Relaxed structures from a DFT study of the reaction Ta-O-H* + HfCl4 → Ta-O-HfCl3* + HCl (next cycle's ligand exchange; following O-H* + TaCl5 → O-TaCl4* + HCl and then O-TaCl4* + H2O → O-TaCl3(OH)* + HCl and then O-TaCl3(OH)* + H2O → O-TaCl2(OH)2* + HCl and then O-TaCl2(OH)2* + H2O → O-TaCl(OH)3* + HCl and then O-TaCl(OH)3* + H2O → O-Ta(OH)4* + HCl; the grafted Ta is bonded to one O and one OH of the surface) on α-cristobalite SiO2(101) with 4.9 single silanols per nm²

They can include metastable forms and reference structures, such as a clean host or a free molecule. Learned potentials proposed many of the starting structures, and made any amorphous part.

A slab (Cl3H18HfO68Si32Ta), relaxed in r2SCAN+rVV10 with the first 40 atoms held:
123
Lattice="12.8567 0 0 -2.0524 12.6918 0 0 0 25" pbc="T T F"
H 7.08 2.814 6
H 3.353 5.987 6
H -0.375 9.16 6
H 8.755 12.333 6
H 1.73 0.184 6.474
H 10.859 3.357 6.474
H 7.132 6.53 6.474
H 3.405 9.703 6.474
O 5.86 1.102 7.332
O 2.133 4.275 7.332
O 11.262 7.448 7.332
O 7.535 10.621 7.332
Si 6.589 2.542 7.355
Si 2.862 5.715 7.355
Si -0.866 8.888 7.355
Si 8.264 12.061 7.355
Si 2.254 0.294 7.843
O 9.266 0.518 7.774
Si 11.383 3.467 7.843
O 5.539 3.691 7.774
Si 7.656 6.64 7.843
O 1.812 6.864 7.774
Si 3.929 9.813 7.843
O 10.942 10.037 7.774
O 0 2.816 7.898
O 9.129 5.989 7.898
O 5.402 9.162 7.898
O 1.675 12.335 7.898
Si 5.232 0.017 8.345
O 2.383 1.84 8.29
Si 1.505 3.19 8.345
O 11.512 5.013 8.29
Si 10.634 6.363 8.345
O 7.785 8.186 8.29
Si 6.907 9.536 8.345
O 4.058 11.358 8.29
O 7.806 2.577 8.414
O 4.078 5.75 8.414
O 0.351 8.923 8.414
O 9.48 12.096 8.414
Si 9.109 1.723 8.846
Si 5.372 4.892 8.848
Si 1.651 8.061 8.848
O 10.409 2.679 8.864
O 6.679 5.844 8.865
O 2.951 9.023 8.864
Si 10.777 11.237 8.853
O -0.773 12.188 8.865
O 5.263 0.643 9.834
O 1.538 3.834 9.823
O 10.675 6.979 9.835
O 6.902 10.177 9.834
O 8.943 1.151 10.346
O 5.133 4.31 10.331
O 1.48 7.44 10.326
O 10.557 10.663 10.346
O 0.176 2.123 11.244
Si 4.603 0.399 11.283
Si 0.916 3.565 11.285
O 9.25 5.323 11.292
Si 10.055 6.725 11.301
O 5.552 8.459 11.274
Si 6.299 9.894 11.3
O 1.755 11.684 11.255
O 9.038 7.936 11.635
O 3.611 1.606 11.65
O -0.126 4.743 11.652
O 5.25 11.049 11.733
Si 5.695 4.464 11.839
Si 1.983 7.659 11.848
Si 9.473 1.35 11.862
O 7.163 3.806 11.925
Si 11.094 10.832 11.865
O -0.298 10.169 12.006
O 10.943 0.734 12.076
O 3.457 7.038 12.085
O 5.854 6.025 12.244
O 2.12 9.236 12.159
O 9.549 2.9 12.297
Si 8.66 4.249 12.346
Si 1.233 10.572 12.308
O -1.605 12.386 12.269
O 5.782 0.381 12.401
Si 12.489 1.087 12.37
O 2.085 3.591 12.398
O 11.217 6.727 12.42
Si 5.001 7.385 12.356
O 7.484 9.928 12.398
O 8.443 0.52 12.79
Si 3.395 2.735 12.803
O 4.684 3.712 12.842
Si -0.302 5.884 12.799
O 0.942 6.918 12.822
Si 8.8 9.062 12.771
Si 5.083 12.291 12.751
O 10.071 10.058 12.853
O -0.2 1.761 13.839
O 8.738 4.969 13.803
O 1.424 11.154 13.805
O 5.171 8.027 13.859
H 0.699 1.82 14.189
O 3.049 2.067 14.231
H 6.078 8.064 14.196
O 8.428 8.358 14.192
H -0.696 4.313 14.337
O -0.419 5.231 14.269
O 4.848 11.748 14.31
H 8.862 7.521 14.393
H 8.427 4.439 14.547
H 3.676 1.459 14.666
H 3.852 8.903 14.734
H 5.65 11.37 14.712
Cl 6.998 2.437 15.073
O 3.076 9.337 15.136
Ta 2.293 10.995 15.497
O 4.693 0.175 15.555
Hf 6.482 0.526 16.401
O 0.873 10.593 16.637
Cl 6.656 12.317 16.662
O 3.814 11.23 16.909
H 0.263 11.185 17.084
H 4.401 10.52 17.185
Cl 5.981 1.529 18.432

A slab (Cl3H18HfO68Si32Ta), relaxed in r2SCAN+rVV10 with the first 40 atoms held:
123
Lattice="12.8567 0 0 -2.0524 12.6918 0 0 0 25" pbc="T T F"
H 7.08 2.814 6
H 3.353 5.987 6
H -0.375 9.16 6
H 8.755 12.333 6
H 1.73 0.184 6.474
H 10.859 3.357 6.474
H 7.132 6.53 6.474
H 3.405 9.703 6.474
O 5.86 1.102 7.332
O 2.133 4.275 7.332
O 11.262 7.448 7.332
O 7.535 10.621 7.332
Si 6.589 2.542 7.355
Si 2.862 5.715 7.355
Si -0.866 8.888 7.355
Si 8.264 12.061 7.355
Si 2.254 0.294 7.843
O 9.266 0.518 7.774
Si 11.383 3.467 7.843
O 5.539 3.691 7.774
Si 7.656 6.64 7.843
O 1.812 6.864 7.774
Si 3.929 9.813 7.843
O 10.942 10.037 7.774
O 0 2.816 7.898
O 9.129 5.989 7.898
O 5.402 9.162 7.898
O 1.675 12.335 7.898
Si 5.232 0.017 8.345
O 2.383 1.84 8.29
Si 1.505 3.19 8.345
O 11.512 5.013 8.29
Si 10.634 6.363 8.345
O 7.785 8.186 8.29
Si 6.907 9.536 8.345
O 4.058 11.358 8.29
O 7.806 2.577 8.414
O 4.078 5.75 8.414
O 0.351 8.923 8.414
O 9.48 12.096 8.414
Si 9.111 1.724 8.848
Si 1.649 8.061 8.849
O 10.409 2.68 8.862
Si 5.376 4.892 8.852
O 6.678 5.849 8.863
O 2.951 9.021 8.865
Si 10.776 11.236 8.851
O -0.774 12.187 8.866
O 5.252 0.635 9.838
O 1.54 3.827 9.826
O 10.676 7.014 9.817
O 6.89 10.176 9.834
O 5.178 4.317 10.346
O 1.463 7.441 10.328
O 10.533 10.653 10.336
O 8.96 1.157 10.352
O 9.23 5.32 11.189
Si 4.588 0.405 11.29
O 0.168 2.117 11.252
Si 0.905 3.56 11.282
Si 10.009 6.737 11.254
O 5.486 8.504 11.285
Si 6.271 9.92 11.3
O 1.734 11.691 11.277
O 3.601 1.625 11.641
O -0.14 4.743 11.63
O 8.978 7.932 11.594
O 5.251 11.103 11.724
Si 9.475 1.377 11.873
Si 5.695 4.507 11.87
Si 1.944 7.655 11.858
Si 11.064 10.811 11.856
O 7.174 3.895 12.044
O -0.327 10.151 11.985
O 10.937 0.756 12.128
O 3.417 7.041 12.109
O 2.077 9.231 12.176
O 9.569 2.936 12.273
Si 8.704 4.298 12.34
O 5.823 6.075 12.253
Si 1.194 10.571 12.316
O -1.628 12.364 12.261
O 5.761 0.4 12.411
Si 12.496 1.079 12.387
O 2.063 3.602 12.408
O 11.165 6.745 12.383
Si 4.954 7.423 12.37
O 7.455 9.933 12.399
O 8.423 0.574 12.797
Si 3.385 2.75 12.798
O 4.661 3.742 12.841
Si -0.372 5.887 12.758
O 0.898 6.89 12.82
Si 8.761 9.042 12.753
O 10.041 10.028 12.838
Si 5.074 12.328 12.762
O 8.882 5.043 13.779
O 1.346 11.147 13.816
O -0.115 1.732 13.856
O 5.117 8.064 13.874
H 0.8 1.722 14.174
O 3.036 2.073 14.223
H 9.71 4.873 14.245
O -0.712 5.208 14.194
H 6.021 8.102 14.217
O 8.397 8.306 14.157
H 8.719 7.404 14.277
O 4.848 11.771 14.313
H -0.259 4.393 14.428
H 3.658 1.459 14.66
H 3.774 8.919 14.746
H 5.658 11.423 14.728
Cl 6.936 2.409 15.086
O 2.983 9.331 15.142
Ta 2.206 10.991 15.517
O 4.624 0.162 15.552
Hf 6.419 0.523 16.402
O 0.775 10.604 16.652
Cl 6.587 12.303 16.712
O 3.739 11.213 16.902
H 0.173 11.202 17.102
H 4.324 10.5 17.169
Cl 5.878 1.506 18.436

A slab (Cl3H18HfO68Si32Ta), relaxed in r2SCAN+rVV10 with the first 40 atoms held:
123
Lattice="12.8567 0 0 -2.0524 12.6918 0 0 0 25" pbc="T T F"
H 7.08 2.814 6
H 3.353 5.987 6
H -0.375 9.16 6
H 8.755 12.333 6
H 1.73 0.184 6.474
H 10.859 3.357 6.474
H 7.132 6.53 6.474
H 3.405 9.703 6.474
O 5.86 1.102 7.332
O 2.133 4.275 7.332
O 11.262 7.448 7.332
O 7.535 10.621 7.332
Si 6.589 2.542 7.355
Si 2.862 5.715 7.355
Si -0.866 8.888 7.355
Si 8.264 12.061 7.355
Si 2.254 0.294 7.843
O 9.266 0.518 7.774
Si 11.383 3.467 7.843
O 5.539 3.691 7.774
Si 7.656 6.64 7.843
O 1.812 6.864 7.774
Si 3.929 9.813 7.843
O 10.942 10.037 7.774
O 0 2.816 7.898
O 9.129 5.989 7.898
O 5.402 9.162 7.898
O 1.675 12.335 7.898
Si 5.232 0.017 8.345
O 2.383 1.84 8.29
Si 1.505 3.19 8.345
O 11.512 5.013 8.29
Si 10.634 6.363 8.345
O 7.785 8.186 8.29
Si 6.907 9.536 8.345
O 4.058 11.358 8.29
O 7.806 2.577 8.414
O 4.078 5.75 8.414
O 0.351 8.923 8.414
O 9.48 12.096 8.414
Si 9.109 1.724 8.846
Si 5.372 4.892 8.847
Si 1.651 8.061 8.848
O 10.409 2.679 8.864
O 6.679 5.844 8.865
O 2.951 9.023 8.864
Si 10.777 11.237 8.853
O -0.773 12.188 8.865
O 5.262 0.641 9.835
O 1.541 3.835 9.823
O 10.675 6.979 9.835
O 6.901 10.177 9.833
O 8.944 1.151 10.346
O 5.132 4.31 10.331
O 1.48 7.439 10.325
O 10.556 10.665 10.347
O 0.178 2.12 11.239
Si 4.604 0.398 11.285
Si 0.917 3.563 11.283
O 9.249 5.324 11.292
Si 10.056 6.725 11.301
O 5.55 8.46 11.273
Si 6.298 9.894 11.3
O 1.755 11.684 11.26
O -0.126 4.74 11.649
O 9.04 7.937 11.636
O 3.613 1.606 11.651
O 5.249 11.049 11.734
Si 5.694 4.465 11.839
Si 1.982 7.657 11.848
Si 9.474 1.352 11.863
O 7.162 3.806 11.923
Si 11.093 10.832 11.866
O -0.3 10.168 12.005
O 10.944 0.738 12.078
O 3.456 7.038 12.087
O 5.853 6.025 12.244
O 2.117 9.234 12.161
O 9.548 2.902 12.298
Si 8.658 4.251 12.346
Si 1.23 10.57 12.311
O -1.605 12.386 12.273
O 5.783 0.381 12.402
Si 12.491 1.089 12.369
O 2.084 3.589 12.398
O 11.218 6.726 12.42
Si 5 7.385 12.355
O 7.483 9.928 12.398
O 8.445 0.521 12.79
Si 3.395 2.734 12.803
O 4.683 3.713 12.842
Si -0.303 5.879 12.797
O 0.941 6.913 12.821
Si 8.8 9.062 12.772
Si 5.084 12.292 12.752
O 10.069 10.06 12.854
O -0.19 1.768 13.836
O 8.733 4.972 13.802
O 1.418 11.148 13.81
O 5.173 8.027 13.859
H 0.71 1.81 14.188
O 3.049 2.067 14.232
H 6.081 8.065 14.193
O 8.426 8.358 14.192
H -0.644 4.284 14.322
O -0.429 5.219 14.263
O 4.852 11.751 14.312
H 8.858 7.521 14.394
H 8.432 4.44 14.548
H 3.676 1.459 14.666
H 3.854 8.903 14.728
H 5.654 11.371 14.711
Cl 6.993 2.439 15.073
O 3.078 9.336 15.132
Ta 2.295 10.992 15.498
O 4.693 0.172 15.559
Hf 6.484 0.524 16.399
O 0.878 10.587 16.641
Cl 6.662 12.326 16.659
O 3.82 11.227 16.906
H 0.291 11.177 17.121
H 4.406 10.518 17.18
Cl 5.979 1.52 18.433

A slab (Cl3H18HfO68Si32Ta), relaxed in r2SCAN+rVV10 with the first 40 atoms held:
123
Lattice="12.8567 0 0 -2.0524 12.6918 0 0 0 25" pbc="T T F"
H 7.08 2.814 6
H 3.353 5.987 6
H -0.375 9.16 6
H 8.755 12.333 6
H 1.73 0.184 6.474
H 10.859 3.357 6.474
H 7.132 6.53 6.474
H 3.405 9.703 6.474
O 5.86 1.102 7.332
O 2.133 4.275 7.332
O 11.262 7.448 7.332
O 7.535 10.621 7.332
Si 6.589 2.542 7.355
Si 2.862 5.715 7.355
Si -0.866 8.888 7.355
Si 8.264 12.061 7.355
Si 2.254 0.294 7.843
O 9.266 0.518 7.774
Si 11.383 3.467 7.843
O 5.539 3.691 7.774
Si 7.656 6.64 7.843
O 1.812 6.864 7.774
Si 3.929 9.813 7.843
O 10.942 10.037 7.774
O 0 2.816 7.898
O 9.129 5.989 7.898
O 5.402 9.162 7.898
O 1.675 12.335 7.898
Si 5.232 0.017 8.345
O 2.383 1.84 8.29
Si 1.505 3.19 8.345
O 11.512 5.013 8.29
Si 10.634 6.363 8.345
O 7.785 8.186 8.29
Si 6.907 9.536 8.345
O 4.058 11.358 8.29
O 7.806 2.577 8.414
O 4.078 5.75 8.414
O 0.351 8.923 8.414
O 9.48 12.096 8.414
Si 1.652 8.065 8.84
Si 9.105 1.718 8.852
O 10.406 2.674 8.865
Si 5.377 4.89 8.854
O 6.677 5.85 8.863
O 2.952 9.024 8.864
Si 10.785 11.237 8.854
O -0.776 12.199 8.861
O 5.239 0.698 9.808
O 1.497 3.841 9.819
O 10.641 6.997 9.832
O 6.914 10.18 9.827
O 8.917 1.126 10.347
O 1.473 7.449 10.318
O 10.644 10.637 10.348
O 5.193 4.309 10.35
O 1.705 11.784 11.227
Si 4.554 0.499 11.25
O 0.058 2.255 11.33
Si 0.849 3.666 11.286
O 9.17 5.383 11.287
Si 9.981 6.785 11.288
O 5.486 8.541 11.295
Si 6.272 9.955 11.284
O 3.573 1.715 11.617
O -0.142 4.902 11.602
O 8.992 8.023 11.618
O 5.239 11.157 11.624
Si 1.96 7.73 11.83
Si 9.432 1.359 11.867
Si 5.685 4.519 11.88
Si -1.731 10.9 11.877
O 10.887 0.725 12.113
O 7.149 3.891 12.12
O 3.414 7.084 12.111
O 2.13 9.312 12.088
O 9.543 2.927 12.208
O 5.821 6.096 12.22
O -0.263 10.292 12.184
O -1.619 12.478 12.169
O 5.75 0.484 12.349
Si 1.298 10.672 12.334
Si 12.428 1.134 12.401
O 2.042 3.72 12.37
Si 8.69 4.287 12.386
O 11.128 6.791 12.425
Si 4.958 7.442 12.36
O 7.438 9.996 12.399
Si 5.018 12.341 12.693
O 8.367 0.589 12.838
Si 3.327 2.832 12.781
Si -0.353 6.008 12.774
O 0.877 7.062 12.815
Si 8.781 9.159 12.757
O 10.054 10.149 12.83
O 4.637 3.784 12.861
O 1.747 11.249 13.779
O 12.58 1.671 13.915
O 8.883 4.879 13.884
O 5.124 8.053 13.876
H 0.613 1.868 14.235
O 2.919 2.162 14.186
O -0.558 5.295 14.209
H 6.023 8.103 14.231
O 8.423 8.5 14.201
O 4.654 11.657 14.171
H 9.767 4.825 14.265
H 9.065 7.912 14.608
H 3.509 1.551 14.672
H 3.809 8.73 14.727
H 5.343 11.571 14.846
H 0.139 5.421 14.866
O 3.07 9.199 15.18
Ta 2.72 11.286 15.447
O 4.481 0.496 15.642
Cl 2.272 6.259 15.745
Cl -0.656 8.292 15.846
H 4.915 1.02 16.321
Hf 1.61 8.461 16.434
O 1.499 10.521 16.555
O 4.269 11.315 16.63
H 4.317 10.848 17.467
Cl 2.154 8.246 18.69
